Relaxed crystal structures

Sr2Pt4As2P (I-4m2), relaxed in r2SCAN:
{"group": "I-4m2", "cell": {"a": 4.26, "c": 19.738}, "sites": [["Sr", "4e", 0, 0, 0.1308], ["Pt", "4e", 0, 0, 0.3001], ["Pt", "4f", 0, 0.5, 0.0004], ["As", "4e", 0, 0, 0.4251], ["P", "2c", 0, 0.5, 0.25]]}

Ba2Pt4As2P (I-4m2), relaxed in r2SCAN:
{"group": "I-4m2", "cell": {"a": 4.363, "c": 20.103}, "sites": [["Ba", "4e", 0, 0, 0.131], ["Pt", "4e", 0, 0, 0.3002], ["Pt", "4f", 0, 0.5, 0.0004], ["As", "4e", 0, 0, 0.428], ["P", "2c", 0, 0.5, 0.25]]}

Ca2Pt4As2P (I-4m2), relaxed in r2SCAN:
{"group": "I-4m2", "cell": {"a": 4.18, "c": 19.472}, "sites": [["Ca", "4e", 0, 0, 0.1309], ["Pt", "4e", 0, 0, 0.2999], ["Pt", "4f", 0, 0.5, 0.0009], ["As", "4e", 0, 0, 0.4234], ["P", "2c", 0, 0.5, 0.25]]}

Sr2Pt4SbAs2 (I-4m2), relaxed in r2SCAN:
{"group": "I-4m2", "cell": {"a": 4.304, "c": 21.36}, "sites": [["Sr", "4e", 0, 0, 0.1216], ["Pt", "4e", 0, 0, 0.3187], ["Pt", "4f", 0, 0.5, -0.0012], ["As", "4e", 0, 0, 0.4319], ["Sb", "2c", 0, 0.5, 0.25]]}

Sr2Pt4SiAs2 (I-4m2), relaxed in r2SCAN:
{"group": "I-4m2", "cell": {"a": 4.244, "c": 20.218}, "sites": [["Sr", "4e", 0, 0, 0.1289], ["Pt", "4e", 0, 0, 0.3041], ["Pt", "4f", 0, 0.5, -0.0008], ["As", "4e", 0, 0, 0.4261], ["Si", "2c", 0, 0.5, 0.25]]}

K2Pt4As2P (I-4m2), relaxed in r2SCAN:
{"group": "I-4m2", "cell": {"a": 4.185, "c": 20.138}, "sites": [["K", "4e", 0, 0, 0.1316], ["Pt", "4e", 0, 0, 0.3015], ["Pt", "4f", 0, 0.5, -0.0006], ["As", "4e", 0, 0, 0.4242], ["P", "2c", 0, 0.5, 0.25]]}
